Relaxed surfaces of MoSi6PSe8S8 (P1)

Miller indices refer to the conventional cell with roughly a = 6.7 Å, b = 7.7 Å, c = 12.5 Å, alpha = 90.2°, beta = 109.2°, gamma = 88.6°. A slab's termination, or an adsorbate's site, needn't be the most stable one. Unless it was free, the lattice is the bulk crystal's, which may come from another functional.

A (100) slab (2 Mo, 2 P, 16 S, 16 Se and 12 Si atoms, net moment 2 μB), relaxed in r2SCAN+rVV10 with the first 24 atoms held:
48
Lattice="7.6655 0 0 -0.025 12.5275 0 0 0 24.5955" pbc="T T F"
Si 3.003 1.448 9.869
Si 1.226 4.511 9.86
Si 3.109 7.545 9.959
Mo 1.359 10.809 9.998
S 6.944 9.961 10.333
S 4.87 0.5 10.364
S 6.999 3.634 10.363
S 4.995 6.616 10.38
Se 3.105 3.563 10.724
Se 1.168 0.521 10.842
Se 1.213 6.6 10.789
Se 3.234 9.58 10.935
Se 5.274 2.223 13.661
Se 7.023 5.38 13.673
Se 5.118 8.531 13.667
Se 7.047 11.624 13.715
S 1.31 2.093 14.097
S 1.183 8.318 14.143
S 3.314 11.532 14.1
S 3.372 5.192 14.186
Si 7.088 1.216 14.603
Si 5.26 4.296 14.62
P 6.965 7.501 14.613
Si 5.192 10.636 14.604
Se 6.855 1.376 7.342
Se 5.062 4.505 7.282
Se 6.797 7.67 7.289
Se 4.876 10.821 7.295
S 3.122 1.278 7.73
S 1.085 4.359 7.725
S 3.157 7.46 7.818
S 0.951 10.595 7.772
Si 5.001 0.388 8.233
Si 6.863 3.488 8.234
P 6.732 9.782 8.236
Si 5.047 6.572 8.25
Si 1.451 2.236 16.232
Si 3.194 11.697 16.241
Si 3.323 5.271 16.335
Mo 1.597 8.523 16.373
S 7.223 1.358 16.732
S 5.214 4.343 16.747
S 7.177 7.69 16.703
S 5.067 10.761 16.732
Se 3.323 1.282 17.096
Se 1.431 4.317 17.167
Se 1.375 10.755 17.231
Se 3.456 7.283 17.347
